Relaxed surfaces of PtZn2Ru3O12 (Cmmm)

Miller indices refer to the conventional cell with roughly a = 6.5 Å, b = 6.3 Å, c = 9.3 Å. A slab's termination, or an adsorbate's site, needn't be the most stable one. Unless it was free, the lattice is the bulk crystal's, which may come from another functional.

A (100) slab (48 O, 4 Pt, 12 Ru and 8 Zn atoms), relaxed in r2SCAN:
72
Lattice="6.3641 0 0 0 9.211 0 0 0 26.7993" pbc="T T F"
O 3.182 2.97 7.223
O 3.182 6.241 7.223
O 3.182 0 7.252
O 1.303 4.606 8.272
O 5.061 4.606 8.272
O 1.246 1.531 8.387
Ru 3.182 1.545 8.367
O 5.118 1.531 8.387
O 1.246 7.68 8.387
Ru 3.182 7.666 8.367
O 5.118 7.68 8.387
Pt 0 0 8.534
Ru 3.182 4.606 8.463
Zn 0 3.132 8.589
Zn 0 6.079 8.589
O 3.182 0 9.728
O 3.182 3.128 9.676
O 3.182 6.083 9.676
O 0 0 10.558
O 0 3.038 10.597
O 0 6.173 10.597
Pt 3.182 0 11.715
O 1.911 1.514 11.727
O 4.454 1.514 11.727
Zn 3.182 3.095 11.722
Zn 3.182 6.116 11.722
O 1.911 7.697 11.727
O 4.454 7.697 11.727
Ru 0 1.543 11.788
Ru 0 4.606 11.826
O 1.809 4.606 11.779
O 4.555 4.606 11.779
Ru 0 7.668 11.788
O 0 3.03 13.025
O 0 6.181 13.025
O 0 0 13.094
O 3.182 0 13.705
O 3.182 3.03 13.774
O 3.182 6.181 13.774
Ru 3.182 1.543 15.011
O 1.373 4.606 15.02
Ru 3.182 4.606 14.972
O 4.991 4.606 15.02
Ru 3.182 7.668 15.011
Pt 0 0 15.084
O 1.271 1.514 15.072
O 5.093 1.514 15.072
Zn 0 3.095 15.077
Zn 0 6.116 15.077
O 1.271 7.697 15.072
O 5.093 7.697 15.072
O 3.182 0 16.241
O 3.182 3.038 16.203
O 3.182 6.173 16.203
O 0 0 17.071
O 0 3.128 17.123
O 0 6.083 17.123
Zn 3.182 3.132 18.21
Zn 3.182 6.079 18.21
Pt 3.182 0 18.265
Ru 0 4.606 18.336
Ru 0 1.545 18.431
O 1.936 1.531 18.412
O 4.428 1.531 18.412
Ru 0 7.666 18.431
O 1.936 7.68 18.412
O 4.428 7.68 18.412
O 1.879 4.606 18.527
O 4.485 4.606 18.527
O 0 0 19.547
O 0 2.97 19.576
O 0 6.241 19.576

A (100) slab with H2O added as an adsorbate (2 H, 49 O, 4 Pt, 12 Ru and 8 Zn atoms, net moment 1 μB), relaxed in r2SCAN with the first 36 atoms held:
75
Lattice="6.3641 0 0 0 9.211 0 0 0 26.7993" pbc="T T F"
O 3.182 0 6.002
O 3.182 2.97 5.973
O 3.182 6.241 5.973
O 1.303 4.606 7.022
O 5.061 4.606 7.022
O 1.246 1.531 7.137
Ru 3.182 1.545 7.117
O 5.118 1.531 7.137
O 1.246 7.68 7.137
Ru 3.182 7.666 7.117
O 5.118 7.68 7.137
Ru 3.182 4.606 7.213
Pt 0 0 7.284
Zn 0 3.132 7.339
Zn 0 6.079 7.339
O 3.182 3.128 8.426
O 3.182 6.083 8.426
O 3.182 0 8.478
O 0 0 9.308
O 0 3.038 9.347
O 0 6.173 9.347
Pt 3.182 0 10.465
Ru 0 1.543 10.538
O 1.911 1.514 10.477
O 4.454 1.514 10.477
Zn 3.182 3.095 10.472
O 1.809 4.606 10.529
O 4.555 4.606 10.529
Zn 3.182 6.116 10.472
Ru 0 7.668 10.538
O 1.911 7.697 10.477
O 4.454 7.697 10.477
Ru 0 4.606 10.576
O 0 0 11.844
O 0 3.03 11.775
O 0 6.181 11.775
O 3.151 3.048 12.533
O 3.151 6.185 12.542
O 3.156 9.207 12.452
Ru 3.165 4.609 13.727
Pt 6.337 0.009 13.829
O 1.276 1.507 13.826
Ru 3.165 1.519 13.752
O 5.051 1.514 13.772
Zn 6.349 3.107 13.823
O 1.352 4.611 13.814
O 4.976 4.611 13.763
Zn 6.347 6.126 13.822
O 1.247 7.716 13.842
Ru 3.163 7.703 13.764
O 5.076 7.711 13.777
O 3.185 3.042 14.94
O 3.182 6.189 14.938
O 3.208 9.21 15.064
O 6.247 0.004 15.836
O 6.237 3.074 15.867
O 6.238 6.126 15.869
Zn 3.123 3.129 16.924
Zn 3.118 6.079 16.94
O 1.85 1.553 17.031
O 1.841 7.649 17.03
Ru 6.287 1.606 17.098
Ru 6.284 7.599 17.092
Pt 3.086 9.206 17.082
O 1.809 4.603 17.171
Ru 6.285 4.605 17.214
O 4.358 7.683 17.192
O 4.352 1.529 17.255
O 4.395 4.605 17.271
O 6.322 3.022 18.342
O 6.318 6.185 18.337
O 0.042 9.207 18.381
H 0.941 -0.001 18.802
O 2.765 9.146 19.02
H 3.276 0.655 19.413

A (100) slab with H2O added as an adsorbate (2 H, 49 O, 4 Pt, 12 Ru and 8 Zn atoms, net moment 1.8 μB), relaxed in r2SCAN with the first 36 atoms held:
75
Lattice="6.3641 0 0 0 9.211 0 0 0 26.7993" pbc="T T F"
O 3.182 0 6.002
O 3.182 2.97 5.973
O 3.182 6.241 5.973
O 1.303 4.606 7.022
O 5.061 4.606 7.022
O 1.246 1.531 7.137
Ru 3.182 1.545 7.117
O 5.118 1.531 7.137
O 1.246 7.68 7.137
Ru 3.182 7.666 7.117
O 5.118 7.68 7.137
Ru 3.182 4.606 7.213
Pt 0 0 7.284
Zn 0 3.132 7.339
Zn 0 6.079 7.339
O 3.182 3.128 8.426
O 3.182 6.083 8.426
O 3.182 0 8.478
O 0 0 9.308
O 0 3.038 9.347
O 0 6.173 9.347
Pt 3.182 0 10.465
Ru 0 1.543 10.538
O 1.911 1.514 10.477
O 4.454 1.514 10.477
Zn 3.182 3.095 10.472
O 1.809 4.606 10.529
O 4.555 4.606 10.529
Zn 3.182 6.116 10.472
Ru 0 7.668 10.538
O 1.911 7.697 10.477
O 4.454 7.697 10.477
Ru 0 4.606 10.576
O 0 0 11.844
O 0 3.03 11.775
O 0 6.181 11.775
O 3.192 3.041 12.524
O 3.193 6.188 12.539
O 3.193 9.21 12.455
Ru 3.187 1.547 13.743
Ru 3.186 4.62 13.738
Pt 0.008 0.01 13.823
O 1.281 1.52 13.794
O 5.094 1.521 13.82
Zn 0.006 3.102 13.843
O 1.377 4.612 13.763
O 4.997 4.61 13.785
Zn 0.006 6.123 13.835
O 1.277 7.704 13.811
Ru 3.188 7.666 13.779
O 5.1 7.705 13.83
O 3.175 3.045 14.949
O 3.174 0.008 14.986
O 3.178 6.17 14.989
O 0.036 0.039 15.807
O 0.058 3.102 15.887
O 0.034 6.135 15.881
Zn 3.16 3.125 16.912
Pt 3.185 0.045 16.996
O 4.454 7.735 17.03
Ru 0.008 4.638 17.085
Zn 3.184 6.135 17.087
Ru 0.007 7.727 17.132
O 1.927 7.726 17.124
O 1.948 1.557 17.233
O 4.425 1.568 17.164
Ru 6.362 1.575 17.172
O 4.542 4.57 17.166
O 1.845 4.615 17.278
O 6.341 0.008 18.292
O 6.36 3.005 18.312
O 6.284 6.259 18.284
O 3.631 6.269 19.225
H 4.608 6.262 19.184
H 3.379 5.483 19.721

A (100) slab with NH3 added as an adsorbate (3 H, 1 N, 48 O, 4 Pt, 12 Ru and 8 Zn atoms, net moment 0.7 μB), relaxed in r2SCAN with the first 36 atoms held:
76
Lattice="6.3641 0 0 0 9.211 0 0 0 26.7993" pbc="T T F"
O 3.182 0 6.002
O 3.182 2.97 5.973
O 3.182 6.241 5.973
O 1.303 4.606 7.022
O 5.061 4.606 7.022
O 1.246 1.531 7.137
Ru 3.182 1.545 7.117
O 5.118 1.531 7.137
O 1.246 7.68 7.137
Ru 3.182 7.666 7.117
O 5.118 7.68 7.137
Ru 3.182 4.606 7.213
Pt 0 0 7.284
Zn 0 3.132 7.339
Zn 0 6.079 7.339
O 3.182 3.128 8.426
O 3.182 6.083 8.426
O 3.182 0 8.478
O 0 0 9.308
O 0 3.038 9.347
O 0 6.173 9.347
Pt 3.182 0 10.465
Ru 0 1.543 10.538
O 1.911 1.514 10.477
O 4.454 1.514 10.477
Zn 3.182 3.095 10.472
O 1.809 4.606 10.529
O 4.555 4.606 10.529
Zn 3.182 6.116 10.472
Ru 0 7.668 10.538
O 1.911 7.697 10.477
O 4.454 7.697 10.477
Ru 0 4.606 10.576
O 0 0 11.844
O 0 3.03 11.775
O 0 6.181 11.775
O 3.165 0 12.452
O 3.162 3.031 12.532
O 3.162 6.18 12.532
Ru 3.172 4.606 13.716
O 4.979 4.606 13.749
Pt 6.347 0 13.833
O 1.267 1.502 13.827
Ru 3.17 1.513 13.757
O 5.072 1.506 13.791
Zn 6.354 3.095 13.825
O 1.361 4.606 13.78
Zn 6.354 6.116 13.825
O 1.267 7.709 13.827
Ru 3.17 7.698 13.757
O 5.072 7.705 13.791
O 3.182 3.048 14.932
O 3.182 6.163 14.932
O 3.196 0 15.073
O 6.296 0 15.82
O 6.296 3.125 15.866
O 6.296 6.086 15.866
Zn 3.146 3.142 16.911
Zn 3.146 6.069 16.911
Pt 3.133 0 17.058
O 1.892 1.562 17.093
Ru 6.319 4.606 17.101
O 1.892 7.649 17.093
O 4.378 1.554 17.2
Ru 6.321 1.558 17.162
O 4.378 7.657 17.2
Ru 6.321 7.653 17.162
O 1.839 4.606 17.251
O 4.44 4.606 17.298
O 0.007 0 18.313
O 6.338 2.982 18.336
O 6.338 6.229 18.336
N 2.995 0 19.094
H 1.997 0 19.318
H 3.452 0.831 19.459
H 3.452 8.38 19.459
